Relaxed structures: LaOI on BiTeBr

In the stack, the two sheets are strained by up to about 3% to share a cell.

The stack (Bi12Br12I22La22O22Te12), relaxed in r2SCAN+rVV10:
102
Lattice="12.9642 0 0 -4.1012 14.6143 0 0 0 27.3741" pbc="T T F"
Te 0.052 2.455 6.993
Te 4.372 2.453 6.994
Te 8.691 2.455 6.992
Te 2.268 6.112 6.995
Te 6.589 6.109 6.996
Te 10.908 6.113 6.993
Te 0.158 9.765 6.996
Te 4.481 9.765 6.997
Te 8.8 9.762 6.998
Te -1.948 13.413 6.996
Te 2.372 13.415 6.994
Te 6.697 13.415 6.996
Bi 2.214 3.648 8.749
Bi 10.853 3.649 8.743
Bi 6.536 3.652 8.749
Bi 0.106 7.304 8.748
Bi -4.101 14.609 8.75
Bi 4.538 14.61 8.747
Bi 4.323 -0.001 8.752
Bi 4.428 7.303 8.756
Bi 8.752 7.306 8.753
Bi -1.994 10.96 8.756
Bi 2.324 10.958 8.752
Bi 6.646 10.957 8.756
Br 2.167 1.212 10.591
Br 6.478 1.19 10.581
Br 10.8 1.209 10.559
Br 8.709 4.839 10.579
Br 0.073 4.855 10.556
Br 4.392 4.863 10.589
Br -2.038 8.499 10.599
Br 2.291 8.506 10.584
Br 6.607 8.512 10.602
Br 0.165 12.156 10.599
Br 4.486 12.167 10.588
Br 8.814 12.167 10.605
I 11.329 0.828 14.237
I 7.422 2.173 14.212
I 3.497 3.484 14.203
I -0.416 4.819 14.241
I 8.649 6.162 14.215
I 4.736 7.475 14.194
I 0.823 8.808 14.208
I 9.887 10.137 14.201
I 5.988 11.458 14.203
I 2.078 12.795 14.196
I -1.836 14.111 14.202
La 4.837 0.829 16.099
La 0.931 2.162 16.101
La 9.983 3.492 16.103
La 6.076 4.821 16.098
La 2.169 6.149 16.1
La -1.742 7.479 16.099
La 7.315 8.806 16.098
La 3.407 10.134 16.097
La -0.502 11.462 16.097
La 8.554 12.79 16.097
La 4.645 14.119 16.1
O 0.312 0.169 17.286
O 6.792 0.169 17.29
O 2.885 1.498 17.29
O 9.365 1.498 17.285
O 5.457 2.827 17.282
O 11.94 2.826 17.294
O 1.549 4.155 17.285
O 8.028 4.156 17.291
O 4.122 5.485 17.289
O 10.602 5.486 17.287
O 0.214 6.815 17.292
O 6.695 6.814 17.285
O 2.787 8.143 17.284
O 9.269 8.144 17.292
O -1.122 9.471 17.284
O 5.36 9.47 17.289
O 1.453 10.8 17.289
O 7.935 10.799 17.284
O -2.456 12.127 17.291
O 4.025 12.127 17.283
O 0.119 13.455 17.284
O 6.599 13.454 17.291
La 11.32 0.834 18.471
La 7.41 2.162 18.471
La 3.504 3.491 18.471
La -0.405 4.82 18.471
La 8.65 6.149 18.472
La 4.742 7.479 18.473
La 0.832 8.805 18.471
La 9.889 10.135 18.472
La 5.982 11.463 18.471
La 2.069 12.788 18.471
La -1.838 14.12 18.472
I 4.838 0.834 20.371
I 0.93 2.163 20.371
I 9.984 3.491 20.372
I 6.076 4.82 20.372
I 2.168 6.149 20.372
I -1.741 7.477 20.372
I 7.315 8.806 20.372
I 3.407 10.135 20.371
I -0.502 11.463 20.371
I 8.554 12.792 20.372
I 4.645 14.12 20.372
